Relaxed structures from a DFT study of AlMe2(OiPr) adsorbed on hydroxylated monoclinic HfO2(-111), with 2.3 terminal OH, 2.3 bridging OH and 2.3 H2O per nm²

They can include metastable forms and reference structures, such as a clean host or a free molecule. Learned potentials proposed many of the starting structures, and made any amorphous part.

A slab (AlC5H37Hf36O85), relaxed in r2SCAN+rVV10 with the first 54 atoms held:
164
Lattice="11.8704 0 0 -4.9449 11.0328 0 0 0 35" pbc="T T F"
H 5.781 0.335 5.001
H 0.175 4.016 5.002
H 6.436 7.677 5
H 2.74 1.61 5.149
H 3.403 8.965 5.148
O 3.085 2.509 5.249
H 2.27 3.106 5.204
H 9.008 5.277 5.155
H 8.532 6.772 5.204
O 3.746 9.864 5.249
H 2.93 10.46 5.204
O -2.521 6.178 5.25
O 6.57 0.337 5.549
O 7.226 7.679 5.548
O 0.965 4.016 5.55
H 7.351 2.435 5.778
H 1.745 6.111 5.779
H -3.86 9.795 5.774
O 7.866 3.129 6.224
O 2.26 6.805 6.224
O -3.345 10.486 6.223
O 10.631 0.476 6.784
O 5.026 4.154 6.785
O -0.58 7.831 6.784
O 4.208 0.469 6.934
O -1.397 4.146 6.936
O 4.867 7.824 6.936
Hf 9.511 2.274 7.338
Hf 3.906 5.952 7.338
Hf -1.699 9.63 7.337
Hf 3.778 2.548 7.42
Hf -1.828 6.225 7.42
Hf 4.438 9.903 7.42
O 8.237 0.675 7.487
O 2.632 4.353 7.487
O -2.974 8.031 7.483
Hf 6.253 0.118 7.598
O 1.75 1.951 7.561
Hf 0.649 3.796 7.598
O 8.016 5.628 7.565
Hf 6.913 7.473 7.598
O 2.41 9.307 7.561
Hf 0.501 0.396 7.899
Hf 6.766 4.074 7.9
Hf 1.161 7.751 7.899
O 5.815 2.093 8.199
O 0.21 5.771 8.199
O 6.476 9.449 8.198
O -0.583 2.231 8.48
O 5.682 5.909 8.48
O 0.077 9.586 8.479
O 8.479 3.11 8.806
O 2.873 6.789 8.806
O -2.731 10.466 8.805
O 3.746 2.848 9.458
O -1.874 6.508 9.457
O 4.397 10.201 9.457
O 6.621 0.178 9.848
O 1.007 3.838 9.841
O 7.276 7.505 9.836
O 0.201 0.291 10.026
O 6.474 3.968 10.019
O 0.86 7.643 10.019
Hf 5.464 2.001 10.365
Hf -0.143 5.668 10.357
Hf 6.12 9.348 10.356
O 4.205 0.416 10.592
O -1.395 4.088 10.625
Hf 5.998 5.962 10.615
O 4.868 7.766 10.623
Hf 0.395 9.647 10.607
Hf -0.268 2.297 10.661
O 9.644 1.693 10.829
Hf 8.524 3.494 10.824
O 4.035 5.36 10.797
Hf 2.901 7.158 10.806
O -1.563 9.027 10.8
Hf -2.7 10.835 10.796
Hf 8.395 0.107 11.036
Hf 2.786 3.779 11.031
Hf -2.816 7.444 11.03
O 1.777 1.806 11.369
O 8.025 5.471 11.413
O 2.438 9.157 11.375
O 7.253 1.974 11.598
O 1.617 5.607 11.566
O -3.978 9.277 11.561
O 4.516 2.936 11.937
O -1.1 6.586 11.94
O 5.176 10.294 11.925
O 5.998 6.263 12.636
O 0.415 10.006 12.603
O -0.262 2.605 12.693
O 3.211 7.2 12.932
O -2.381 10.873 12.906
O 8.885 3.635 13.074
O 2.422 3.678 13.174
O -3.167 7.329 13.174
O 3.08 11.019 13.165
Hf 1.487 1.668 13.48
Hf 2.137 9.057 13.493
Hf 7.706 5.401 13.551
O 0.871 7.499 13.728
Hf 7.604 1.959 13.812
Hf 1.969 5.633 13.782
O 6.25 8.749 13.831
Hf -3.632 9.311 13.769
O 0.245 0.102 13.888
O 5.617 1.405 13.856
O 6.5 3.811 13.931
Hf 4.466 3.22 13.973
O -0.063 5.106 13.999
Hf -1.122 6.957 13.965
Hf 5.124 10.561 13.959
Hf 4.971 7.175 14.088
Hf -0.612 10.864 14.065
Hf -1.244 3.453 14.302
O 9.639 1.552 14.467
O 4.023 5.277 14.467
O -1.589 8.989 14.45
O 3.231 1.596 14.577
O 3.868 8.965 14.616
O 9.377 5.473 14.927
O 0.558 2.588 15.141
O 6.641 6.438 15.163
O 1.022 9.978 15.172
H 7.14 7.189 15.551
H 1.548 10.682 15.605
H 1.057 3.203 15.692
O 7.219 1.499 15.807
O 1.742 5.619 15.845
O -3.975 8.927 15.807
H 0.512 6.569 16.142
O -0.306 7.16 16.059
H 0.022 8.073 16.083
H 5.767 2.325 16.181
O 4.968 2.932 16.176
H 6.965 4.111 16.237
H 6.592 9.848 16.177
O 5.778 10.445 16.156
H 2.565 5.639 16.339
H 11.057 0.296 16.356
H 7.982 1.585 16.386
H -3.192 8.905 16.365
O -1.551 3.665 16.472
H 5.318 3.729 16.605
Al 9.221 5.114 16.744
H -0.475 2.034 17.036
C 7.411 4.466 17.16
C -0.969 2.874 17.53
H 6.801 5.294 17.534
H 0.774 4.163 17.569
H 7.392 3.658 17.896
H 9.099 1.739 17.975
H -2.624 7.357 17.969
C -2.148 6.386 18.157
C 0.092 3.674 18.267
H -1.093 6.584 18.328
C 9.852 2.34 18.486
H 0.668 3.016 18.921
H -0.369 4.45 18.88
H 9.349 3.151 19.016
H -2.59 6.025 19.094
H 10.335 1.701 19.228

A slab (AlC5H37Hf36O85), relaxed in r2SCAN+rVV10 with the first 54 atoms held:
164
Lattice="11.8704 0 0 -4.9449 11.0328 0 0 0 35" pbc="T T F"
H 5.781 0.335 5.001
H 0.175 4.016 5.002
H 6.436 7.677 5
H 2.74 1.61 5.149
H 3.403 8.965 5.148
O 3.085 2.509 5.249
H 2.27 3.106 5.204
H 9.008 5.277 5.155
H 8.532 6.772 5.204
O 3.746 9.864 5.249
H 2.93 10.46 5.204
O -2.521 6.178 5.25
O 6.57 0.337 5.549
O 7.226 7.679 5.548
O 0.965 4.016 5.55
H 7.351 2.435 5.778
H 1.745 6.111 5.779
H -3.86 9.795 5.774
O 7.866 3.129 6.224
O 2.26 6.805 6.224
O -3.345 10.486 6.223
O 10.631 0.476 6.784
O 5.026 4.154 6.785
O -0.58 7.831 6.784
O 4.208 0.469 6.934
O -1.397 4.146 6.936
O 4.867 7.824 6.936
Hf 9.511 2.274 7.338
Hf 3.906 5.952 7.338
Hf -1.699 9.63 7.337
Hf 3.778 2.548 7.42
Hf -1.828 6.225 7.42
Hf 4.438 9.903 7.42
O 8.237 0.675 7.487
O 2.632 4.353 7.487
O -2.974 8.031 7.483
Hf 6.253 0.118 7.598
O 1.75 1.951 7.561
Hf 0.649 3.796 7.598
O 8.016 5.628 7.565
Hf 6.913 7.473 7.598
O 2.41 9.307 7.561
Hf 0.501 0.396 7.899
Hf 6.766 4.074 7.9
Hf 1.161 7.751 7.899
O 5.815 2.093 8.199
O 0.21 5.771 8.199
O 6.476 9.449 8.198
O -0.583 2.231 8.48
O 5.682 5.909 8.48
O 0.077 9.586 8.479
O 8.479 3.11 8.806
O 2.873 6.789 8.806
O -2.731 10.466 8.805
O 3.735 2.831 9.457
O -1.863 6.508 9.453
O 4.391 10.196 9.455
O 6.615 0.16 9.84
O 1.017 3.851 9.844
O 7.267 7.51 9.835
O 0.197 0.296 10.023
O 6.465 3.967 10.022
O 0.866 7.639 10.017
Hf -0.134 5.66 10.327
Hf 5.471 1.99 10.355
Hf 6.118 9.356 10.355
O 4.208 0.411 10.621
O -1.393 4.096 10.606
Hf 5.987 5.959 10.641
O 4.866 7.764 10.609
Hf 0.387 9.644 10.612
Hf -0.267 2.299 10.668
O 9.653 1.682 10.83
Hf 8.522 3.485 10.821
O 4.021 5.356 10.81
Hf 2.917 7.173 10.802
O -1.573 9.032 10.788
Hf -2.709 10.848 10.815
Hf 8.392 0.101 11.034
Hf 2.79 3.75 11.032
Hf -2.842 7.468 11
O 1.759 1.801 11.393
O 8.04 5.476 11.377
O 2.421 9.155 11.394
O -3.987 9.296 11.548
O 7.242 1.949 11.565
O 1.621 5.624 11.604
O 4.521 2.93 11.924
O -1.057 6.623 11.909
O 5.165 10.271 11.929
O 0.376 9.929 12.632
O -0.251 2.685 12.686
O 5.984 6.261 12.658
O -2.381 10.865 12.947
O 8.868 3.547 12.993
O 3.227 7.226 12.955
O -3.18 7.361 13.106
O 8.021 0.004 13.153
O 2.428 3.65 13.17
Hf 7.746 5.368 13.499
Hf 2.121 9.066 13.527
Hf 1.444 1.689 13.565
Hf 2.022 5.634 13.708
O 0.224 0.077 13.82
O 5.603 1.386 13.843
Hf 7.606 1.962 13.787
Hf -3.628 9.289 13.783
O 6.509 3.792 13.875
Hf -1.112 6.919 13.854
O 6.251 8.723 13.904
Hf 4.471 3.188 13.954
O 0.055 5.12 14.022
O 0.919 7.473 14.021
Hf 5.128 10.595 13.962
Hf -0.617 10.841 14.101
Hf 4.984 7.172 14.181
Hf -1.242 3.516 14.286
O 9.618 1.589 14.506
O 3.972 5.237 14.465
O -1.571 8.919 14.477
O 3.237 1.6 14.638
O -2.357 5.41 14.572
O 3.85 9.037 14.598
O 0.448 2.482 15.171
O 6.716 6.277 15.166
O 1.068 10.061 15.178
H 1.569 10.806 15.566
H 7.19 6.969 15.657
O 7.229 1.605 15.822
O -3.927 9 15.834
O 1.79 5.538 16.006
O 5.176 3.223 16.15
H 0.831 5.414 16.126
O 5.738 10.334 16.124
H 5.96 2.588 16.187
H 5.572 4.104 16.224
H 6.602 9.807 16.152
H 8.033 1.606 16.35
H 2.174 4.745 16.427
O 4.352 7.289 16.42
H 3.994 8.195 16.399
H -3.129 9.045 16.368
O -0.99 3.951 16.534
H 10.868 0.134 16.583
H 8.236 4.514 16.64
H -2.043 6.54 16.642
H 3.6 6.701 16.584
Al 0.266 2.675 16.918
H 2.848 3.344 17.254
C -1.517 6.134 17.507
H -0.459 6.409 17.458
C 8.704 4.232 17.586
C -1.702 4.625 17.585
H 8.596 3.158 17.739
C 1.926 3.263 17.848
H 10.191 1.139 18.009
C -0.627 1.403 18.159
H -0.086 0.483 18.403
H 8.171 4.742 18.392
H -1.928 6.606 18.402
H 1.836 4.17 18.46
H -1.258 4.287 18.534
H 2.163 2.466 18.563
H -0.617 1.98 19.095

A slab (AlC5H37Hf36O85), relaxed in r2SCAN+rVV10 with the first 54 atoms held:
164
Lattice="11.8704 0 0 -4.9449 11.0328 0 0 0 35" pbc="T T F"
H 5.781 0.335 5.001
H 0.175 4.016 5.002
H 6.436 7.677 5
H 2.74 1.61 5.149
H 3.403 8.965 5.148
O 3.085 2.509 5.249
H 2.27 3.106 5.204
H 9.008 5.277 5.155
H 8.532 6.772 5.204
O 3.746 9.864 5.249
H 2.93 10.46 5.204
O -2.521 6.178 5.25
O 6.57 0.337 5.549
O 7.226 7.679 5.548
O 0.965 4.016 5.55
H 7.351 2.435 5.778
H 1.745 6.111 5.779
H -3.86 9.795 5.774
O 7.866 3.129 6.224
O 2.26 6.805 6.224
O -3.345 10.486 6.223
O 10.631 0.476 6.784
O 5.026 4.154 6.785
O -0.58 7.831 6.784
O 4.208 0.469 6.934
O -1.397 4.146 6.936
O 4.867 7.824 6.936
Hf 9.511 2.274 7.338
Hf 3.906 5.952 7.338
Hf -1.699 9.63 7.337
Hf 3.778 2.548 7.42
Hf -1.828 6.225 7.42
Hf 4.438 9.903 7.42
O 8.237 0.675 7.487
O 2.632 4.353 7.487
O -2.974 8.031 7.483
Hf 6.253 0.118 7.598
O 1.75 1.951 7.561
Hf 0.649 3.796 7.598
O 8.016 5.628 7.565
Hf 6.913 7.473 7.598
O 2.41 9.307 7.561
Hf 0.501 0.396 7.899
Hf 6.766 4.074 7.9
Hf 1.161 7.751 7.899
O 5.815 2.093 8.199
O 0.21 5.771 8.199
O 6.476 9.449 8.198
O -0.583 2.231 8.48
O 5.682 5.909 8.48
O 0.077 9.586 8.479
O 8.479 3.11 8.806
O 2.873 6.789 8.806
O -2.731 10.466 8.805
O 3.738 2.846 9.459
O -1.865 6.523 9.46
O 4.397 10.2 9.456
O 6.619 0.161 9.839
O 1.014 3.852 9.844
O 7.278 7.51 9.838
O 0.201 0.295 10.024
O 6.469 3.968 10.021
O 0.866 7.643 10.022
Hf 5.464 1.994 10.357
Hf -0.145 5.673 10.359
Hf 6.123 9.349 10.356
O 4.207 0.415 10.606
Hf -0.27 2.302 10.641
O -1.401 4.091 10.594
Hf 6 5.966 10.616
O 4.865 7.767 10.605
Hf 0.395 9.645 10.617
O 9.652 1.68 10.831
Hf 8.517 3.483 10.817
O 4.033 5.364 10.81
Hf 2.907 7.168 10.81
O -1.564 9.037 10.808
Hf -2.703 10.844 10.803
Hf 8.392 0.093 11.036
Hf 2.788 3.78 11.037
Hf -2.814 7.454 11.036
O 1.76 1.816 11.382
O 8.036 5.476 11.394
O 2.431 9.154 11.398
O 7.237 1.94 11.573
O 1.619 5.62 11.605
O -3.973 9.288 11.555
O 4.517 2.939 11.931
O -1.082 6.595 11.947
O 5.163 10.264 11.931
O 6.008 6.306 12.629
O 0.414 9.976 12.625
O -0.245 2.698 12.668
O -2.373 10.916 12.92
O 8.858 3.546 12.963
O 3.213 7.217 12.95
O 2.441 3.678 13.19
O -3.184 7.351 13.173
O 3.086 11.02 13.176
Hf 1.482 1.691 13.507
Hf 7.75 5.373 13.518
Hf 2.135 9.059 13.543
O 0.226 0.115 13.762
Hf 7.603 1.959 13.785
Hf 1.969 5.645 13.785
Hf -3.617 9.325 13.772
O 5.598 1.416 13.85
O 6.513 3.81 13.889
O 6.268 8.759 13.902
Hf 4.476 3.212 13.963
O 0.029 5.098 14.009
Hf -1.149 6.931 13.983
O 0.899 7.49 13.962
Hf 5.128 10.58 13.962
Hf 4.998 7.183 14.094
Hf -0.61 10.858 14.085
Hf -1.259 3.51 14.201
O -1.575 8.993 14.405
O 9.618 1.605 14.467
O 4.042 5.298 14.492
O 3.221 1.623 14.634
O 9.479 5.324 14.622
O 3.885 8.983 14.637
O 0.36 2.457 15.17
O 6.655 6.337 15.197
O 1.053 10.049 15.181
H 7.171 7.049 15.617
H 1.557 10.783 15.588
O 7.214 1.576 15.812
O -3.909 9.083 15.823
H 0.821 2.736 15.975
O 1.944 5.333 15.95
H 2.911 5.268 16.037
H 11.228 0.52 16.124
O 5.885 10.668 16.116
H 5.936 2.555 16.188
O 5.164 3.204 16.156
O -0.872 6.998 16.18
H 6.67 10.039 16.178
H 5.574 4.075 16.255
H 7.992 1.547 16.376
H -0.099 7.509 16.447
H -3.106 9.045 16.352
H -0.788 6.043 16.542
H 8.799 3.623 16.71
O -0.601 4.594 16.95
H 9.946 2.32 17.127
H 2.446 2.386 17.054
C 9.407 3.19 17.512
Al 1.142 4.684 17.462
H 9.013 5.892 17.741
C 1.835 2.858 17.832
C -1.5 4.241 18.02
H 1.065 2.134 18.125
H 8.729 2.856 18.3
C -2.243 5.462 18.537
H 2.499 2.946 18.699
H 0.998 7.004 18.66
H -0.912 3.81 18.845
C 1.376 6.004 18.9
H -1.548 6.225 18.89
H 2.438 6.131 19.14
H 8.976 5.181 19.366
H 0.89 5.704 19.835

A slab (AlC5H37Hf36O85), relaxed in r2SCAN+rVV10 with the first 54 atoms held:
164
Lattice="11.8704 0 0 -4.9449 11.0328 0 0 0 35" pbc="T T F"
H 5.781 0.335 5.001
H 0.175 4.016 5.002
H 6.436 7.677 5
H 2.74 1.61 5.149
H 3.403 8.965 5.148
O 3.085 2.509 5.249
H 2.27 3.106 5.204
H 9.008 5.277 5.155
H 8.532 6.772 5.204
O 3.746 9.864 5.249
H 2.93 10.46 5.204
O -2.521 6.178 5.25
O 6.57 0.337 5.549
O 7.226 7.679 5.548
O 0.965 4.016 5.55
H 7.351 2.435 5.778
H 1.745 6.111 5.779
H -3.86 9.795 5.774
O 7.866 3.129 6.224
O 2.26 6.805 6.224
O -3.345 10.486 6.223
O 10.631 0.476 6.784
O 5.026 4.154 6.785
O -0.58 7.831 6.784
O 4.208 0.469 6.934
O -1.397 4.146 6.936
O 4.867 7.824 6.936
Hf 9.511 2.274 7.338
Hf 3.906 5.952 7.338
Hf -1.699 9.63 7.337
Hf 3.778 2.548 7.42
Hf -1.828 6.225 7.42
Hf 4.438 9.903 7.42
O 8.237 0.675 7.487
O 2.632 4.353 7.487
O -2.974 8.031 7.483
Hf 6.253 0.118 7.598
O 1.75 1.951 7.561
Hf 0.649 3.796 7.598
O 8.016 5.628 7.565
Hf 6.913 7.473 7.598
O 2.41 9.307 7.561
Hf 0.501 0.396 7.899
Hf 6.766 4.074 7.9
Hf 1.161 7.751 7.899
O 5.815 2.093 8.199
O 0.21 5.771 8.199
O 6.476 9.449 8.198
O -0.583 2.231 8.48
O 5.682 5.909 8.48
O 0.077 9.586 8.479
O 8.479 3.11 8.806
O 2.873 6.789 8.806
O -2.731 10.466 8.805
O 3.742 2.837 9.457
O -1.875 6.503 9.459
O 4.394 10.196 9.457
O 6.62 0.173 9.848
O 1.006 3.836 9.843
O 7.274 7.507 9.835
O 0.201 0.291 10.026
O 6.472 3.966 10.018
O 0.862 7.642 10.019
Hf 5.466 1.998 10.364
Hf -0.145 5.667 10.357
Hf 6.12 9.349 10.357
O 4.208 0.414 10.61
O -1.394 4.089 10.633
Hf 5.995 5.961 10.609
O 4.867 7.766 10.626
Hf 0.394 9.645 10.61
Hf -0.27 2.294 10.667
O 9.641 1.689 10.818
Hf 8.524 3.489 10.823
O 4.029 5.359 10.789
Hf 2.901 7.161 10.805
O -1.567 9.029 10.788
Hf -2.7 10.834 10.8
Hf 8.395 0.102 11.037
Hf 2.787 3.773 11.025
Hf -2.818 7.449 11.028
O 1.775 1.8 11.379
O 8.023 5.471 11.403
O 2.433 9.157 11.384
O 7.251 1.966 11.598
O 1.617 5.607 11.571
O -3.977 9.28 11.56
O 4.525 2.947 11.931
O -1.086 6.614 11.937
O 5.178 10.3 11.924
O 5.982 6.248 12.631
O 0.396 9.964 12.617
O -0.276 2.585 12.696
O 3.203 7.198 12.932
O -2.382 10.858 12.921
O 8.872 3.616 13.053
O 2.423 3.663 13.161
O -3.172 7.329 13.163
O 3.081 11.014 13.167
Hf 1.475 1.666 13.495
Hf 7.691 5.386 13.528
Hf 2.132 9.053 13.511
O 5.605 1.397 13.834
Hf 7.598 1.953 13.808
Hf 1.965 5.611 13.764
O 0.888 7.479 13.824
O 6.243 8.741 13.808
Hf -3.632 9.299 13.774
O 0.243 0.097 13.896
O 6.501 3.8 13.949
O -0.081 5.085 13.927
Hf 4.461 3.211 13.967
Hf -1.121 6.942 13.962
Hf 5.123 10.559 13.961
Hf 4.964 7.171 14.084
Hf -0.612 10.849 14.081
Hf -1.256 3.458 14.311
O 9.627 1.56 14.487
O 4.007 5.282 14.467
O -1.588 8.959 14.484
O 3.233 1.596 14.588
O 3.871 8.962 14.622
O 9.344 5.453 14.869
O 0.544 2.611 15.149
O 6.634 6.417 15.168
O 1.041 10.004 15.168
H 7.123 7.183 15.544
H 1.032 3.326 15.598
H 1.559 10.736 15.573
O 7.193 1.437 15.795
O 1.685 5.268 15.816
O 7.843 8.923 15.793
H 0.505 6.22 16.11
O -0.308 6.832 16.09
O 5.799 10.457 16.143
H 5.774 2.336 16.167
O 5.02 2.994 16.157
H 6.59 9.818 16.152
H 11.14 0.291 16.306
H 2.505 5.291 16.318
H 0.003 7.718 16.317
H 7.948 1.46 16.391
H -3.298 8.842 16.415
H 5.437 3.792 16.515
O -1.495 3.855 16.495
Al 9.152 5.233 16.69
H 7.299 3.374 17.117
H -0.075 2.597 17.248
H 6.672 5.048 17.224
H 9.629 1.394 17.258
H -2.115 7.749 17.336
C 7.524 4.39 17.427
C -0.97 3.103 17.612
C -2.576 6.874 17.796
C 9.911 2.05 18.082
H 8.292 7.151 18.141
H 0.082 4.833 18.363
H 9.011 2.505 18.497
H 7.636 4.373 18.519
C -0.572 4.043 18.735
H -1.986 6.686 18.7
H 10.368 1.428 18.854
H -1.45 4.502 19.197
H -0.04 3.488 19.511

The free adsorbate (AlC5H13O), relaxed in r2SCAN+rVV10:
20
AlC5H13O
Al -1.03 0.724 -0.471
C -0.408 2.06 0.808
H -1.18 2.795 1.047
H 0.445 2.615 0.403
H -0.067 1.617 1.747
C -2.622 0.955 -1.558
H -2.743 0.156 -2.291
H -2.608 1.906 -2.097
H -3.524 0.974 -0.939
C 0.633 -1.963 1.179
C 0.943 -1.391 -0.195
C 2.155 -0.471 -0.163
O -0.19 -0.726 -0.712
H 1.471 -2.552 1.559
H -0.248 -2.605 1.132
H 0.436 -1.154 1.888
H 1.158 -2.224 -0.877
H 2.341 -0.053 -1.153
H 1.991 0.351 0.537
H 3.048 -1.014 0.154
